Relaxed structures: Fm-3m SrO(100) on Fm-3m GeTe(100)

5 cells of SrO(100) on 4 of GeTe(100), with [031] along [011]; the film is strained by +3.3% and +3.3% in the plane and −1.4% along its normal. The learned potential PET-MAD placed the film on the substrate, for up to three pairs of terminations. DFT then relaxed up to 6 Å on each side of the interface, with the rest of the substrate held and the rest of the film rigid, and the same atoms of each slab alone.

The interface (32 Ge, 35 O, 35 Sr and 32 Te atoms), relaxed in r2SCAN+rVV10:
134
Lattice="8.4071 0 0 0 8.4071 0 0 0 53.76" pbc="T T F"
Te 0.001 4.084 7.291
Te 4.204 4.084 7.291
Te 0.001 8.287 7.291
Te 4.204 8.287 7.291
Ge 2.103 2.269 7.463
Ge 6.306 2.269 7.463
Ge 2.103 6.472 7.463
Ge 6.306 6.472 7.463
Ge 4.2 0.091 10.126
Ge 8.403 0.091 10.126
Ge 4.2 4.295 10.126
Ge 8.403 4.295 10.126
Te 2.103 2.001 10.245
Te 6.306 2.001 10.245
Te 2.103 6.205 10.245
Te 6.306 6.205 10.245
Te 0 0 13.268
Te 4.204 0 13.268
Ge 2.102 2.102 13.268
Ge 6.305 2.102 13.268
Te 0 4.204 13.268
Te 4.204 4.204 13.268
Ge 2.102 6.305 13.268
Ge 6.305 6.305 13.268
Ge 0 0 16.24
Ge 4.204 0 16.24
Te 2.102 2.102 16.24
Te 6.305 2.102 16.24
Ge 0 4.204 16.24
Ge 4.204 4.204 16.24
Te 2.102 6.305 16.24
Te 6.305 6.305 16.24
Te 0 0 19.212
Te 4.204 0 19.212
Ge 2.102 2.102 19.212
Ge 6.305 2.102 19.212
Te 0 4.204 19.212
Te 4.204 4.204 19.212
Ge 2.102 6.305 19.212
Ge 6.305 6.305 19.212
Ge 0 0 22.185
Ge 4.204 0 22.185
Te 2.102 2.102 22.185
Te 6.305 2.102 22.185
Ge 0 4.204 22.185
Ge 4.204 4.204 22.185
Te 2.102 6.305 22.185
Te 6.305 6.305 22.185
Te 4.198 4.167 25.098
Ge 2.143 2.232 25.216
Te 0 4.184 25.219
Ge 2.135 6.359 25.224
Te 8.394 8.346 25.197
Te 4.2 8.382 25.22
Ge 6.272 2.248 25.278
Ge 6.241 6.354 25.3
Ge 8.403 0.129 27.913
Ge 4.18 0.207 27.942
Ge 0.046 4.387 27.952
Te 2.083 2.067 28.07
Te 6.299 2.064 28.091
Te 2.111 6.29 28.099
Te 6.32 6.253 28.142
Ge 4.178 4.426 29.027
O 4.174 4.622 30.863
Sr 6.855 3.703 31.234
Sr 5.077 7.245 31.24
Sr 8.387 0.395 31.279
Sr 3.28 1.924 31.283
Sr 1.531 5.506 31.3
O 5.839 1.199 31.441
O 0.792 2.935 31.439
O 7.58 6.261 31.449
O 2.519 7.983 31.448
O 8.386 0.397 33.809
Sr 5.873 1.261 33.829
O 3.352 2.131 33.789
Sr 0.84 2.911 33.835
O 6.651 3.768 33.773
Sr 4.187 4.597 33.822
O 1.722 5.425 33.8
Sr 7.506 6.287 33.834
O 5.009 7.06 33.782
Sr 2.499 7.932 33.84
Sr 8.386 0.394 36.353
O 5.864 1.234 36.353
Sr 3.342 2.075 36.353
O 0.82 2.916 36.353
Sr 6.705 3.757 36.353
O 4.183 4.597 36.353
Sr 1.66 5.438 36.353
O 7.545 6.279 36.353
Sr 5.023 7.119 36.353
O 2.501 7.96 36.353
O 8.386 0.394 38.89
Sr 5.864 1.234 38.89
O 3.342 2.075 38.89
Sr 0.82 2.916 38.89
O 6.705 3.757 38.89
Sr 4.183 4.597 38.89
O 1.66 5.438 38.89
Sr 7.545 6.279 38.89
O 5.023 7.119 38.89
Sr 2.501 7.96 38.89
Sr 8.386 0.394 41.428
O 5.864 1.234 41.428
Sr 3.342 2.075 41.428
O 0.82 2.916 41.428
Sr 6.705 3.757 41.428
O 4.183 4.597 41.428
Sr 1.66 5.438 41.428
O 7.545 6.279 41.428
Sr 5.023 7.119 41.428
O 2.501 7.96 41.428
O 8.38 0.391 43.974
Sr 5.866 1.236 43.969
O 3.336 2.072 43.974
Sr 0.822 2.918 43.969
O 6.699 3.754 43.974
Sr 4.184 4.599 43.969
O 1.655 5.435 43.974
Sr 7.547 6.281 43.969
O 5.018 7.117 43.974
Sr 2.503 7.962 43.969
O 5.862 1.225 46.414
O 0.817 2.906 46.414
O 4.18 4.588 46.414
O 7.543 6.269 46.414
O 2.499 7.951 46.414
Sr 8.384 0.392 46.467
Sr 3.34 2.073 46.467
Sr 6.703 3.755 46.467
Sr 1.658 5.436 46.467
Sr 5.021 7.118 46.467

The strained slab of Fm-3m SrO(100) alone (35 O and 35 Sr atoms), relaxed in r2SCAN+rVV10:
70
Lattice="8.4071 0 0 0 8.4071 0 0 0 28.8" pbc="T T F"
Sr 8.386 0.397 6.833
Sr 3.342 2.078 6.833
Sr 6.705 3.76 6.833
Sr 1.661 5.441 6.833
Sr 5.024 7.122 6.833
O 5.865 1.234 6.882
O 0.82 2.915 6.882
O 4.183 4.596 6.882
O 7.546 6.278 6.882
O 2.502 7.959 6.882
O 8.386 0.396 9.306
Sr 5.865 1.237 9.331
O 3.342 2.078 9.306
Sr 0.82 2.919 9.331
O 6.705 3.759 9.306
Sr 4.183 4.6 9.331
O 1.661 5.441 9.306
Sr 7.546 6.282 9.331
O 5.024 7.122 9.306
Sr 2.502 7.963 9.331
Sr 8.388 0.397 11.863
O 5.865 1.238 11.863
Sr 3.343 2.079 11.863
O 0.821 2.919 11.863
Sr 6.706 3.76 11.863
O 4.184 4.601 11.863
Sr 1.662 5.441 11.863
O 7.547 6.282 11.863
Sr 5.025 7.123 11.863
O 2.503 7.964 11.863
O 8.388 0.397 14.4
Sr 5.865 1.238 14.4
O 3.343 2.079 14.4
Sr 0.821 2.919 14.4
O 6.706 3.76 14.4
Sr 4.184 4.601 14.4
O 1.662 5.441 14.4
Sr 7.547 6.282 14.4
O 5.025 7.123 14.4
Sr 2.503 7.964 14.4
Sr 8.388 0.397 16.938
O 5.865 1.238 16.938
Sr 3.343 2.079 16.938
O 0.821 2.919 16.938
Sr 6.706 3.76 16.938
O 4.184 4.601 16.938
Sr 1.662 5.441 16.938
O 7.547 6.282 16.938
Sr 5.025 7.123 16.938
O 2.503 7.964 16.938
O 8.382 0.395 19.484
Sr 5.867 1.24 19.479
O 3.338 2.076 19.484
Sr 0.823 2.921 19.479
O 6.7 3.757 19.484
Sr 4.186 4.603 19.479
O 1.656 5.439 19.484
Sr 7.549 6.284 19.479
O 5.019 7.12 19.484
Sr 2.505 7.965 19.479
O 5.863 1.228 21.924
O 0.819 2.91 21.924
O 4.182 4.591 21.924
O 7.545 6.273 21.924
O 2.5 7.954 21.924
Sr 8.386 0.396 21.977
Sr 3.341 2.077 21.977
Sr 6.704 3.758 21.977
Sr 1.66 5.44 21.977
Sr 5.023 7.121 21.977
